Relaxed structures from a DFT study of these cases:
- tricarbonyl(cycloheptatriene)molybdenum adsorbed on a full inhibitor layer of (dimethylamino)trimethylsilane (bound by SiMe3(NMe2) + H* → SiC3H9* + C2H7N; 2.7 per nm²) on amorphous Al2O3 with 7.2 OH per nm²
- the reaction Mo(cht)(CO)3 → Mo(cht)(CO)2* + CO (Mo(cht)(CO)3 = tricarbonyl(cycloheptatriene)molybdenum) at a full inhibitor layer of (dimethylamino)trimethylsilane (bound by SiMe3(NMe2) + H* → SiC3H9* + C2H7N; 2.7 per nm²) on amorphous Al2O3 with 7.2 OH per nm²
- tricarbonyl(cycloheptatriene)molybdenum adsorbed on a full inhibitor layer of (dimethylamino)trimethylsilane (bound by SiMe3(NMe2) + H* → SiC3H9* + C2H7N; 2.7 per nm²), less one molecule per cell, on amorphous Al2O3 with 7.2 OH per nm²
- the reaction Mo(cht)(CO)3 → Mo(cht)(CO)2* + CO (Mo(cht)(CO)3 = tricarbonyl(cycloheptatriene)molybdenum) at a full inhibitor layer of (dimethylamino)trimethylsilane (bound by SiMe3(NMe2) + H* → SiC3H9* + C2H7N; 2.7 per nm²), less one molecule per cell, on amorphous Al2O3 with 7.2 OH per nm²

They can include metastable forms and reference structures, such as a clean host or a free molecule. Learned potentials proposed many of the starting structures, and made any amorphous part.

A slab (Al36C16H38MoO64Si2), relaxed in r2SCAN+rVV10 with the first 52 atoms held:
157
Lattice="10.3634 0 0 -0.0736 10.699 0 0 0 30" pbc="T T F"
H 0.559 4.656 6
H 9.607 0.713 6.199
H 5.632 10.403 6.731
O 0.467 5.129 6.829
O 9.748 10.666 6.761
H 9.216 6.821 7.071
O 5.081 10.394 7.52
H 5.85 3.325 7.611
H 1.074 0.032 7.696
O 8.667 6.339 7.703
O 9.895 2.857 7.856
O 7.309 9.059 7.923
O 7.394 1.112 8.008
O 5.21 2.731 8.013
O 2.407 3.369 8.13
Al 9.449 4.684 8.081
Al 1.776 5.05 8.104
O 2.843 6.349 8.106
Al 8.641 10.293 8.097
O 1.708 0.529 8.281
Al 1.059 2.227 8.485
Al 5.694 1.061 8.626
O 7.882 4.029 8.639
O 9.609 8.793 8.656
Al 8.473 2.212 8.85
Al 5.698 9.097 8.78
Al 8.071 7.672 8.858
O 3.776 9.044 9.201
Al 3.864 3.176 9.336
O 0.419 4.942 9.326
O 9.387 0.712 9.424
Al 3.141 7.388 9.432
O 4.031 1.361 9.509
O 6.329 7.542 9.528
Al 2.936 10.63 9.5
O 5.972 10.427 9.972
Al 6.879 4.149 10.114
O 0.801 2.328 10.245
O 5.134 4.168 10.174
Al 10.305 8.272 10.16
O 1.593 7.613 10.329
O 9.011 7.104 10.36
O 7.605 2.534 10.503
O 2.728 4.054 10.619
Al 0.226 0.58 10.739
O 4.096 6.629 10.674
Al 0.954 4.024 10.781
O 1.936 10.629 10.955
O 7.274 5.504 11.122
Al 5.875 6.843 11.183
O 9.971 9.604 11.252
Al 4.009 4.947 11.604
Al 5.875 10.131 11.649
Al 8.887 5.93 11.718
O 10.059 4.552 11.953
Al 8.016 1.824 12.094
Al 2.007 7.28 12.082
O 9.733 1.308 12.205
O 6.375 8.458 12.181
O 2.477 5.643 12.547
O 6.859 0.58 12.579
O 5.233 5.961 12.603
O 4.379 10.518 12.564
O 0.3 7.449 12.663
Al 2.535 10.383 12.69
O 4.51 3.578 12.803
Al 10.108 9.142 12.893
O 2.764 8.523 13.099
O 7.652 3.116 13.212
O 2.303 1.424 13.319
O 8.625 5.952 13.526
O 0.89 10.238 13.537
Al 0.369 1.234 13.724
Al 3.517 2.536 13.791
Al 6.035 3.328 13.815
Al 9.635 4.377 13.845
Al 7.098 8.494 13.849
O 8.843 8.629 13.956
Al 5.371 0.206 14.081
Al 2.254 5.364 14.27
Al 5.163 6.126 14.3
O 0.182 2.91 14.367
Al 9.957 7.051 14.424
O 5.053 1.888 14.518
O 0.565 5.541 14.526
H 1.588 3.327 14.8
O 2.559 3.688 14.775
O 3.503 6.511 14.844
O 6.491 7.157 14.773
O 6.655 9.972 14.769
O 6.022 4.702 14.924
O 9.449 0.837 14.959
Al 2.893 8.27 14.979
O 3.914 9.865 15.052
O 1.025 8.079 15.22
Al 7.597 5.671 15.345
O 8.645 4.205 15.423
Al 8.036 10.67 15.689
Al 9.224 2.529 15.768
H 0.681 8.751 15.824
O 8.931 6.83 15.931
H 4.012 10.053 15.997
O 7.611 1.635 16.229
H 8.66 7.668 16.349
H 6.968 1.855 16.904
H 0.339 5.475 16.887
O 3.08 8.145 16.862
O 8.578 9.513 16.864
H 2.385 7.528 17.123
O 6.749 6.015 17.195
O 10.111 2.516 17.256
H 1.949 4.813 17.265
H 0.791 0.412 17.446
O 5.806 10.555 17.412
C 4.587 3.646 17.492
C 5.895 6.78 17.534
C 0.968 5.066 17.678
H 1.388 9.483 17.741
C 5.484 9.485 17.775
O 5.48 3.091 17.902
C 0.699 10.246 18.114
Si 9.303 9.662 18.333
Si 0.119 3.577 18.421
H 1.097 5.836 18.437
H 9.81 7.24 18.523
Mo 4.646 7.911 18.451
H 8.265 4.669 18.623
H 8.541 1.192 18.943
C 9.273 7.974 19.128
H 1.101 10.593 19.07
H 2.16 2.379 19.202
H 8.246 7.613 19.211
C 8.95 4.179 19.319
H 2.912 5.27 19.326
C 8.481 0.204 19.404
H 1.75 7.333 19.401
H 7.352 10.658 19.538
C 1.258 2.775 19.677
H 8.414 3.36 19.805
C 3.417 6.107 19.788
C 2.75 7.308 19.827
H 6.753 6.424 19.993
H 9.213 4.909 20.091
C 5.761 6.839 20.136
H 9.711 7.981 20.13
H 0.759 1.948 20.188
C 3.212 8.593 20.249
H 2.48 9.389 20.228
H 5.051 4.837 20.272
H 8.946 0.271 20.392
H 1.565 3.495 20.441
C 4.696 5.836 20.528
C 5.716 8.202 20.464
H 6.65 8.75 20.525
C 4.532 8.981 20.534
H 4.677 10.042 20.718
H 4.532 5.848 21.614

A slab (Al36C15H38MoO63Si2), relaxed in r2SCAN+rVV10 with the first 52 atoms held:
155
Lattice="10.3634 0 0 -0.0736 10.699 0 0 0 30" pbc="T T F"
H 0.559 4.656 6
H 9.607 0.713 6.199
H 5.632 10.403 6.731
O 0.467 5.129 6.829
O 9.748 10.666 6.761
H 9.216 6.821 7.071
O 5.081 10.394 7.52
H 5.85 3.325 7.611
H 1.074 0.032 7.696
O 8.667 6.339 7.703
O 9.895 2.857 7.856
O 7.309 9.059 7.923
O 7.394 1.112 8.008
O 5.21 2.731 8.013
O 2.407 3.369 8.13
Al 9.449 4.684 8.081
Al 1.776 5.05 8.104
O 2.843 6.349 8.106
Al 8.641 10.293 8.097
O 1.708 0.529 8.281
Al 1.059 2.227 8.485
Al 5.694 1.061 8.626
O 7.882 4.029 8.639
O 9.609 8.793 8.656
Al 8.473 2.212 8.85
Al 5.698 9.097 8.78
Al 8.071 7.672 8.858
O 3.776 9.044 9.201
Al 3.864 3.176 9.336
O 0.419 4.942 9.326
O 9.387 0.712 9.424
Al 3.141 7.388 9.432
O 4.031 1.361 9.509
O 6.329 7.542 9.528
Al 2.936 10.63 9.5
O 5.972 10.427 9.972
Al 6.879 4.149 10.114
O 0.801 2.328 10.245
O 5.134 4.168 10.174
Al 10.305 8.272 10.16
O 1.593 7.613 10.329
O 9.011 7.104 10.36
O 7.605 2.534 10.503
O 2.728 4.054 10.619
Al 0.226 0.58 10.739
O 4.096 6.629 10.674
Al 0.954 4.024 10.781
O 1.936 10.629 10.955
O 7.274 5.504 11.122
Al 5.875 6.843 11.183
O 9.971 9.604 11.252
Al 4.009 4.947 11.604
Al 5.876 10.13 11.649
Al 8.887 5.93 11.718
O 10.059 4.552 11.953
Al 8.016 1.823 12.094
Al 2.007 7.28 12.082
O 9.733 1.309 12.206
O 6.376 8.457 12.181
O 2.476 5.643 12.546
O 6.86 0.579 12.578
O 5.233 5.962 12.602
O 4.379 10.517 12.563
O 0.3 7.449 12.663
Al 2.535 10.384 12.691
O 4.509 3.58 12.806
Al 10.109 9.142 12.893
O 2.764 8.523 13.099
O 7.652 3.115 13.212
O 2.303 1.425 13.322
O 8.625 5.952 13.526
O 0.889 10.239 13.538
Al 0.368 1.235 13.726
Al 3.519 2.535 13.795
Al 6.036 3.328 13.817
Al 9.634 4.377 13.844
Al 7.099 8.493 13.849
O 8.844 8.629 13.957
Al 5.371 0.205 14.079
Al 2.254 5.363 14.268
Al 5.164 6.125 14.3
O 0.184 2.91 14.37
Al 9.956 7.051 14.424
O 5.056 1.886 14.514
O 0.565 5.541 14.525
H 1.593 3.328 14.809
O 2.564 3.69 14.785
O 3.504 6.51 14.843
O 6.491 7.158 14.774
O 6.655 9.971 14.768
O 6.024 4.703 14.922
O 9.447 0.839 14.963
Al 2.894 8.27 14.978
O 3.916 9.863 15.051
O 1.026 8.078 15.221
Al 7.594 5.669 15.347
O 8.646 4.207 15.423
Al 8.032 10.671 15.691
Al 9.223 2.532 15.769
H 0.682 8.753 15.822
O 8.931 6.828 15.932
H 4.015 10.05 15.996
O 7.603 1.64 16.221
H 8.66 7.667 16.35
H 6.933 1.86 16.868
H 0.374 5.446 16.861
O 3.083 8.144 16.86
O 8.579 9.516 16.864
H 2.387 7.53 17.123
O 6.743 6.006 17.198
O 10.102 2.514 17.261
H 1.976 4.781 17.253
H 0.801 0.401 17.408
O 5.817 10.559 17.417
C 5.895 6.776 17.535
C 0.996 5.046 17.662
H 1.399 9.479 17.731
C 5.489 9.489 17.776
C 0.712 10.247 18.093
Si 9.316 9.664 18.327
Si 0.133 3.571 18.42
H 1.13 5.828 18.407
Mo 4.648 7.917 18.449
H 9.823 7.241 18.51
H 8.293 4.69 18.636
H 8.553 1.191 18.945
H 1.117 10.612 19.04
C 9.296 7.976 19.122
H 2.172 2.367 19.198
H 8.27 7.617 19.222
C 8.98 4.197 19.329
H 2.93 5.258 19.312
C 8.5 0.203 19.407
H 1.755 7.31 19.403
H 7.375 10.651 19.549
C 1.27 2.764 19.672
H 8.442 3.385 19.825
C 3.433 6.096 19.774
C 2.757 7.292 19.824
H 6.77 6.438 19.985
H 9.257 4.928 20.093
C 5.773 6.843 20.127
H 9.749 7.984 20.118
H 0.769 1.937 20.183
H 5.079 4.834 20.223
C 3.21 8.58 20.248
H 2.47 9.369 20.232
H 8.974 0.27 20.391
H 1.578 3.483 20.438
C 4.717 5.823 20.503
C 5.715 8.203 20.463
H 6.645 8.757 20.525
C 4.526 8.975 20.535
H 4.664 10.036 20.722
H 4.559 5.811 21.59
